Relaxed structures: Fm-3m Al(111) on R-3m B6O(0001)

4 cells of Al(111) on 1 of B6O(0001), with [01-1] along [11-20]; the film is strained by −4.5% and −4.5% in the plane and +3.5% along its normal. The learned potential PET-MAD placed the film on the substrate, for up to three pairs of terminations. DFT then relaxed up to 6 Å on each side of the interface, with the rest of the substrate held and the rest of the film rigid, and the same atoms of each slab alone.

The interface (Al24B48O8), relaxed in r2SCAN+rVV10:
80
Lattice="5.3727 0 0 -2.6864 4.6529 0 0 0 43.2" pbc="T T F"
B 1.869 1.081 7.265
B 3.5 1.081 7.264
B 2.687 2.494 7.266
O 0.001 3.103 8.011
B -1.255 2.378 8.218
B 1.258 2.377 8.223
B 0 4.554 8.219
B 1.257 0.728 8.88
B 4.118 0.726 8.877
B 2.686 3.203 8.88
O 0 0.001 9.17
B 2.688 0.533 9.912
B 1.805 2.062 9.912
B 3.569 2.062 9.911
B -0.89 2.588 11.22
B 0.89 2.588 11.22
B 0 4.13 11.22
O 0 0 12.051
B 0 1.472 12.278
B -1.412 3.917 12.278
B 1.412 3.917 12.278
B 2.686 0.079 12.924
B 1.412 2.287 12.924
B 3.961 2.287 12.924
O 2.686 1.551 13.151
B 0 2.074 13.982
B -0.89 3.616 13.982
B 0.89 3.616 13.982
B 0 1.028 15.306
B -1.796 4.139 15.306
B 1.796 4.139 15.306
O 2.686 1.551 16.137
B 1.412 0.815 16.364
B 3.961 0.815 16.364
B 2.686 3.023 16.364
B 0 1.63 17.01
B -1.275 3.838 17.01
B 1.275 3.838 17.01
O 0 3.102 17.237
B 0.891 0.513 18.067
B 4.483 0.513 18.066
B 2.687 3.625 18.067
B 1.8 1.035 19.392
B 3.578 1.036 19.39
B 2.69 2.577 19.392
O 0.005 3.099 20.199
B -1.268 2.365 20.455
B 1.279 2.364 20.457
B 0.004 4.57 20.455
B 1.281 0.734 21.098
B 4.1 0.735 21.092
B 2.691 3.177 21.098
O -2.683 4.651 21.305
B 2.693 0.506 22.162
B 1.784 2.072 22.16
B 3.594 2.068 22.163
Al -0.006 3.108 23.472
Al 1.28 0.783 24.433
Al 4.011 0.79 24.392
Al 2.651 3.158 24.434
Al -0.064 1.604 26.728
Al 2.625 1.59 26.736
Al 1.268 3.912 26.729
Al -1.399 3.913 26.754
Al 2.583 0.064 29.125
Al 5.269 0.064 29.125
Al 1.239 2.39 29.125
Al 3.926 2.39 29.125
Al 1.239 0.839 31.501
Al 3.926 0.839 31.501
Al -0.104 3.166 31.501
Al 2.583 3.166 31.501
Al -0.099 1.613 33.873
Al 2.588 1.613 33.873
Al -1.442 3.939 33.873
Al 1.244 3.939 33.873
Al 2.584 0.064 36.247
Al 5.271 0.064 36.247
Al 1.241 2.391 36.247
Al 3.927 2.391 36.247

The strained slab of Fm-3m Al(111) alone (Al24), relaxed in r2SCAN+rVV10:
24
Lattice="5.3727 0 0 -2.6864 4.6529 0 0 0 25.6" pbc="T T F"
Al 1.326 0.792 6.777
Al 4.012 0.792 6.777
Al -0.018 3.119 6.777
Al 2.669 3.119 6.777
Al 0 1.558 9.203
Al 2.687 1.558 9.203
Al -1.343 3.884 9.203
Al 1.344 3.884 9.203
Al -0.007 0.011 11.616
Al 2.68 0.011 11.616
Al -1.35 2.337 11.616
Al 1.337 2.337 11.616
Al 1.337 0.786 13.992
Al 4.023 0.786 13.992
Al -0.007 3.113 13.992
Al 2.68 3.113 13.992
Al -0.001 1.56 16.364
Al 2.685 1.56 16.364
Al -1.345 3.887 16.364
Al 1.342 3.887 16.364
Al -0.005 0.011 18.738
Al 2.682 0.011 18.738
Al -1.348 2.338 18.738
Al 1.338 2.338 18.738
